Relaxed structures from a DFT study of SiH3SiH2 adsorbed on Mo(110) precovered with 5.3 Br per nm²

They can include metastable forms and reference structures, such as a clean host or a free molecule. Learned potentials proposed many of the starting structures, and made any amorphous part.

A slab (Br6H5Mo64Si2), relaxed in rev-vdW-DF2 with the first 32 atoms held:
77
Lattice="10.9074 0 0 -3.6358 10.2836 0 0 0 25" pbc="T T F"
Mo 0 0 6
Mo 2.727 0 6
Mo 5.454 0 6
Mo 8.181 0 6
Mo -0.909 2.571 6
Mo 1.818 2.571 6
Mo 4.545 2.571 6
Mo 7.272 2.571 6
Mo -1.818 5.142 6
Mo 0.909 5.142 6
Mo 3.636 5.142 6
Mo 6.363 5.142 6
Mo -2.727 7.713 6
Mo 0 7.713 6
Mo 2.727 7.713 6
Mo 5.454 7.713 6
Mo 0.909 1.285 8.226
Mo 3.636 1.285 8.226
Mo 6.363 1.285 8.226
Mo 9.089 1.285 8.226
Mo 0 3.856 8.226
Mo 2.727 3.856 8.226
Mo 5.454 3.856 8.226
Mo 8.181 3.856 8.226
Mo -0.909 6.427 8.226
Mo 1.818 6.427 8.226
Mo 4.545 6.427 8.226
Mo 7.272 6.427 8.226
Mo -1.818 8.998 8.226
Mo 0.909 8.998 8.226
Mo 3.636 8.998 8.226
Mo 6.363 8.998 8.226
Mo 1.82 2.546 10.424
Mo 3.627 5.151 10.438
Mo -0.008 7.718 10.43
Mo 5.474 7.72 10.44
Mo 0.005 0.011 10.499
Mo 8.178 0.002 10.468
Mo -0.906 2.575 10.485
Mo 4.562 2.584 10.454
Mo 7.255 2.586 10.458
Mo -1.807 5.145 10.457
Mo 0.907 5.128 10.474
Mo 6.364 5.139 10.482
Mo 2.743 7.72 10.467
Mo 8.174 7.713 10.457
Mo -0.91 10.282 10.461
Mo 1.818 10.279 10.465
Mo 9.012 1.305 12.548
Mo 3.609 1.286 12.567
Mo 0.065 3.78 12.594
Mo 2.728 3.818 12.632
Mo 5.407 3.881 12.61
Mo 7.314 6.411 12.583
Mo 1.725 6.495 12.601
Mo -1.71 8.938 12.594
Mo 3.678 8.98 12.596
Mo 6.33 1.286 12.719
Mo 8.161 3.881 12.721
Mo -0.959 6.437 12.671
Mo 4.559 6.451 12.693
Mo 0.952 9.028 12.683
Mo 6.323 8.995 12.724
Mo 0.881 1.282 12.751
H 2.504 3.919 14.485
Si 3.084 5.496 14.512
H 1.607 6.342 14.458
Br 2.509 0.225 14.735
Br 10.027 0.59 14.796
Br 6.57 3.07 14.796
Br -1.059 4.755 14.765
Br 6.186 7.197 14.775
Br 2.514 9.682 14.819
Si 3.406 5.633 16.832
H 4.637 4.874 17.204
H 3.571 7.066 17.22
H 2.234 5.054 17.556

A slab (Br6H5Mo64Si2), relaxed in rev-vdW-DF2 with the first 32 atoms held:
77
Lattice="10.9074 0 0 -3.6358 10.2836 0 0 0 25" pbc="T T F"
Mo 0 0 6
Mo 2.727 0 6
Mo 5.454 0 6
Mo 8.181 0 6
Mo -0.909 2.571 6
Mo 1.818 2.571 6
Mo 4.545 2.571 6
Mo 7.272 2.571 6
Mo -1.818 5.142 6
Mo 0.909 5.142 6
Mo 3.636 5.142 6
Mo 6.363 5.142 6
Mo -2.727 7.713 6
Mo 0 7.713 6
Mo 2.727 7.713 6
Mo 5.454 7.713 6
Mo 0.909 1.285 8.226
Mo 3.636 1.285 8.226
Mo 6.363 1.285 8.226
Mo 9.089 1.285 8.226
Mo 0 3.856 8.226
Mo 2.727 3.856 8.226
Mo 5.454 3.856 8.226
Mo 8.181 3.856 8.226
Mo -0.909 6.427 8.226
Mo 1.818 6.427 8.226
Mo 4.545 6.427 8.226
Mo 7.272 6.427 8.226
Mo -1.818 8.998 8.226
Mo 0.909 8.998 8.226
Mo 3.636 8.998 8.226
Mo 6.363 8.998 8.226
Mo 1.819 2.547 10.421
Mo 4.56 2.583 10.45
Mo 6.367 5.112 10.447
Mo 3.637 5.15 10.43
Mo -0.008 7.722 10.442
Mo 5.484 7.722 10.41
Mo -0.905 2.574 10.472
Mo 7.254 2.582 10.46
Mo -1.813 5.146 10.465
Mo 0.907 5.132 10.469
Mo -2.724 7.715 10.472
Mo 2.736 7.73 10.464
Mo -3.618 10.276 10.534
Mo -0.909 10.282 10.468
Mo 1.817 10.282 10.464
Mo 4.545 10.277 10.472
Mo 9.026 1.329 12.542
Mo 3.621 1.288 12.568
Mo 0.073 3.779 12.598
Mo 2.736 3.832 12.617
Mo 5.417 3.893 12.627
Mo 4.568 6.427 12.577
Mo 7.24 6.435 12.563
Mo 1.741 6.486 12.621
Mo 3.742 8.934 12.626
Mo 0.872 1.309 12.749
Mo 6.328 1.281 12.704
Mo 8.176 3.884 12.712
Mo -0.895 6.387 12.676
Mo -1.683 8.906 12.697
Mo 0.939 9.014 12.67
Mo 6.31 9.022 12.765
H 2.596 3.961 14.477
Si 3.248 5.517 14.495
H 1.755 6.343 14.484
Br 2.507 0.456 14.768
Br 9.97 0.654 14.82
Br 6.575 3.058 14.792
Br -1.033 4.695 14.781
Br 7.702 7.765 14.753
Br 2.49 9.683 14.785
Si 3.608 5.667 16.808
H 4.867 4.941 17.153
H 3.757 7.11 17.164
H 2.475 5.08 17.587

A slab (Br6H5Mo64Si2), relaxed in rev-vdW-DF2 with the first 32 atoms held:
77
Lattice="10.9074 0 0 -3.6358 10.2836 0 0 0 25" pbc="T T F"
Mo 0 0 6
Mo 2.727 0 6
Mo 5.454 0 6
Mo 8.181 0 6
Mo -0.909 2.571 6
Mo 1.818 2.571 6
Mo 4.545 2.571 6
Mo 7.272 2.571 6
Mo -1.818 5.142 6
Mo 0.909 5.142 6
Mo 3.636 5.142 6
Mo 6.363 5.142 6
Mo -2.727 7.713 6
Mo 0 7.713 6
Mo 2.727 7.713 6
Mo 5.454 7.713 6
Mo 0.909 1.285 8.226
Mo 3.636 1.285 8.226
Mo 6.363 1.285 8.226
Mo 9.089 1.285 8.226
Mo 0 3.856 8.226
Mo 2.727 3.856 8.226
Mo 5.454 3.856 8.226
Mo 8.181 3.856 8.226
Mo -0.909 6.427 8.226
Mo 1.818 6.427 8.226
Mo 4.545 6.427 8.226
Mo 7.272 6.427 8.226
Mo -1.818 8.998 8.226
Mo 0.909 8.998 8.226
Mo 3.636 8.998 8.226
Mo 6.363 8.998 8.226
Mo 5.445 0.002 10.426
Mo 4.547 2.562 10.43
Mo 3.631 5.13 10.443
Mo -0.014 7.697 10.444
Mo 1.823 2.585 10.468
Mo 7.293 2.593 10.453
Mo 9.994 2.575 10.472
Mo 0.915 5.144 10.456
Mo 6.365 5.141 10.459
Mo 9.086 5.111 10.46
Mo -2.732 7.737 10.47
Mo 2.723 7.728 10.47
Mo 5.443 7.714 10.465
Mo -3.621 10.28 10.467
Mo -0.907 10.255 10.481
Mo 4.546 10.268 10.466
Mo 0.926 1.249 12.6
Mo 6.398 1.293 12.591
Mo 9.091 1.313 12.594
Mo 2.805 3.818 12.643
Mo 5.411 3.925 12.588
Mo -0.923 6.44 12.564
Mo 1.851 6.373 12.598
Mo 7.29 6.389 12.576
Mo 4.528 6.48 12.611
Mo 3.603 1.344 12.661
Mo -0.012 3.874 12.704
Mo 8.176 3.867 12.71
Mo -1.83 8.988 12.709
Mo 0.913 8.957 12.679
Mo 6.344 8.994 12.721
Mo 3.569 9.05 12.659
H 6.352 1.449 14.45
Si 5.098 0.343 14.508
H 3.739 1.428 14.513
Br -0.416 7.813 14.744
Br 9.474 2.805 14.794
Br 1.674 4.744 14.783
Br 6.675 4.876 14.752
Br 4.743 8.088 14.784
Br -3.11 10.059 14.796
Si 5.125 0.026 16.835
H 2.421 9.195 17.181
H 0.117 9.975 17.316
H 5.587 1.281 17.504

A slab (Br6H5Mo64Si2), relaxed in rev-vdW-DF2 with the first 32 atoms held:
77
Lattice="10.9074 0 0 -3.6358 10.2836 0 0 0 25" pbc="T T F"
Mo 0 0 6
Mo 2.727 0 6
Mo 5.454 0 6
Mo 8.181 0 6
Mo -0.909 2.571 6
Mo 1.818 2.571 6
Mo 4.545 2.571 6
Mo 7.272 2.571 6
Mo -1.818 5.142 6
Mo 0.909 5.142 6
Mo 3.636 5.142 6
Mo 6.363 5.142 6
Mo -2.727 7.713 6
Mo 0 7.713 6
Mo 2.727 7.713 6
Mo 5.454 7.713 6
Mo 0.909 1.285 8.226
Mo 3.636 1.285 8.226
Mo 6.363 1.285 8.226
Mo 9.089 1.285 8.226
Mo 0 3.856 8.226
Mo 2.727 3.856 8.226
Mo 5.454 3.856 8.226
Mo 8.181 3.856 8.226
Mo -0.909 6.427 8.226
Mo 1.818 6.427 8.226
Mo 4.545 6.427 8.226
Mo 7.272 6.427 8.226
Mo -1.818 8.998 8.226
Mo 0.909 8.998 8.226
Mo 3.636 8.998 8.226
Mo 6.363 8.998 8.226
Mo 5.46 0.006 10.424
Mo 3.631 5.143 10.447
Mo 6.359 5.137 10.43
Mo -0.017 7.705 10.409
Mo -0.885 10.281 10.422
Mo 8.165 0.004 10.466
Mo -0.896 2.571 10.459
Mo 1.817 2.573 10.509
Mo 4.537 2.568 10.492
Mo 7.303 2.577 10.451
Mo -1.788 5.144 10.451
Mo 0.924 5.128 10.502
Mo -2.726 7.713 10.462
Mo 2.705 7.704 10.464
Mo 5.457 7.731 10.461
Mo -3.635 10.281 10.493
Mo 0.995 1.187 12.585
Mo 5.436 3.906 12.598
Mo 8.149 3.858 12.578
Mo 4.56 6.347 12.605
Mo -0.894 6.396 12.598
Mo 7.292 6.435 12.599
Mo 1.783 6.462 12.595
Mo -1.84 8.965 12.629
Mo 0.85 8.971 12.601
Mo 3.707 1.286 12.684
Mo 9.155 1.264 12.702
Mo 6.411 1.369 12.675
Mo 3.626 9.046 12.677
Mo 6.352 9.036 12.694
Mo -0.059 3.837 12.758
Mo 2.783 3.849 12.768
H 4.9 7.974 13.58
H 0.619 8.94 14.421
Si 1.967 10.015 14.492
Br -0.228 2.014 14.741
Br 6.734 3.201 14.738
Br 3.127 5.825 14.763
Br 7.76 8.018 14.757
Si 4.625 9.989 14.794
Br 3.165 2.348 14.995
Br -0.44 5.438 14.952
H 7.975 0.878 15.689
H 5.174 9.005 15.797
H 1.821 10.275 15.957

A slab (Br6H5Mo64Si2), relaxed in rev-vdW-DF2 with the first 32 atoms held:
77
Lattice="10.9074 0 0 -3.6358 10.2836 0 0 0 25" pbc="T T F"
Mo 0 0 6
Mo 2.727 0 6
Mo 5.454 0 6
Mo 8.181 0 6
Mo -0.909 2.571 6
Mo 1.818 2.571 6
Mo 4.545 2.571 6
Mo 7.272 2.571 6
Mo -1.818 5.142 6
Mo 0.909 5.142 6
Mo 3.636 5.142 6
Mo 6.363 5.142 6
Mo -2.727 7.713 6
Mo 0 7.713 6
Mo 2.727 7.713 6
Mo 5.454 7.713 6
Mo 0.909 1.285 8.226
Mo 3.636 1.285 8.226
Mo 6.363 1.285 8.226
Mo 9.089 1.285 8.226
Mo 0 3.856 8.226
Mo 2.727 3.856 8.226
Mo 5.454 3.856 8.226
Mo 8.181 3.856 8.226
Mo -0.909 6.427 8.226
Mo 1.818 6.427 8.226
Mo 4.545 6.427 8.226
Mo 7.272 6.427 8.226
Mo -1.818 8.998 8.226
Mo 0.909 8.998 8.226
Mo 3.636 8.998 8.226
Mo 6.363 8.998 8.226
Mo -0.006 0.019 10.448
Mo 1.817 2.558 10.403
Mo -1.803 5.131 10.447
Mo 3.623 5.154 10.432
Mo 5.473 7.725 10.438
Mo 2.745 0 10.471
Mo 8.175 0.005 10.478
Mo 4.557 2.56 10.488
Mo 7.26 2.582 10.469
Mo 9.986 2.579 10.475
Mo 0.894 5.141 10.47
Mo 6.364 5.133 10.487
Mo -2.723 7.711 10.479
Mo -0.007 7.717 10.47
Mo 2.736 7.728 10.467
Mo 1.835 10.274 10.462
Mo 0.922 1.257 12.641
Mo 3.604 1.283 12.574
Mo 9.051 1.29 12.566
Mo 0.052 3.811 12.554
Mo 2.736 3.811 12.637
Mo 5.386 3.889 12.62
Mo 7.343 6.382 12.569
Mo 1.769 6.467 12.602
Mo -1.855 9.038 12.563
Mo 3.656 8.982 12.589
Mo 6.35 1.287 12.736
Mo 8.167 3.862 12.729
Mo 4.563 6.452 12.701
Mo 6.345 8.994 12.723
Mo -0.919 6.424 12.759
Mo 0.907 9.037 12.752
H 2.547 3.896 14.496
Si 3.119 5.472 14.522
H 1.636 6.308 14.451
Br 10.332 0.609 14.769
Br 6.538 3.091 14.808
Br -1.034 4.581 14.789
Br 6.19 7.219 14.75
Br -0.814 8.273 14.804
Br 2.58 9.732 14.822
Si 3.409 5.643 16.844
H 4.655 4.924 17.244
H 3.529 7.086 17.208
H 2.244 5.045 17.564

A slab (Br6Mo64), relaxed in rev-vdW-DF2 with the first 32 atoms held:
70
Lattice="10.9074 0 0 -3.6358 10.2836 0 0 0 25" pbc="T T F"
Mo 0 0 6
Mo 2.727 0 6
Mo 5.454 0 6
Mo 8.181 0 6
Mo -0.909 2.571 6
Mo 1.818 2.571 6
Mo 4.545 2.571 6
Mo 7.272 2.571 6
Mo -1.818 5.142 6
Mo 0.909 5.142 6
Mo 3.636 5.142 6
Mo 6.363 5.142 6
Mo -2.727 7.713 6
Mo 0 7.713 6
Mo 2.727 7.713 6
Mo 5.454 7.713 6
Mo 0.909 1.285 8.226
Mo 3.636 1.285 8.226
Mo 6.363 1.285 8.226
Mo 9.089 1.285 8.226
Mo 0 3.856 8.226
Mo 2.727 3.856 8.226
Mo 5.454 3.856 8.226
Mo 8.181 3.856 8.226
Mo -0.909 6.427 8.226
Mo 1.818 6.427 8.226
Mo 4.545 6.427 8.226
Mo 7.272 6.427 8.226
Mo -1.818 8.998 8.226
Mo 0.909 8.998 8.226
Mo 3.636 8.998 8.226
Mo 6.363 8.998 8.226
Mo 1.834 2.568 10.444
Mo 4.576 2.574 10.446
Mo 7.258 2.589 10.448
Mo 3.626 5.129 10.426
Mo -0.019 7.723 10.434
Mo 0.007 0.006 10.503
Mo 2.722 0 10.466
Mo 8.178 -0.001 10.471
Mo -0.902 2.576 10.489
Mo -1.812 5.148 10.466
Mo 0.9 5.148 10.475
Mo 6.369 5.139 10.476
Mo 2.716 7.704 10.469
Mo 5.455 7.699 10.451
Mo 8.17 7.714 10.458
Mo 1.818 10.278 10.465
Mo 3.589 1.304 12.551
Mo 8.996 1.32 12.554
Mo 0.113 3.784 12.619
Mo 2.715 3.855 12.6
Mo 5.382 3.895 12.571
Mo 1.836 6.421 12.561
Mo 7.302 6.433 12.59
Mo 4.525 6.451 12.648
Mo -1.709 8.945 12.617
Mo 3.676 8.967 12.583
Mo 6.349 1.271 12.723
Mo 8.183 3.883 12.716
Mo -0.957 6.461 12.651
Mo 0.957 8.988 12.655
Mo 6.35 9.001 12.717
Mo 0.878 1.291 12.778
Br 2.499 0.26 14.74
Br -1.037 4.785 14.748
Br 10.019 0.537 14.78
Br 6.54 3.099 14.755
Br 6.012 7.106 14.777
Br 2.498 9.691 14.795
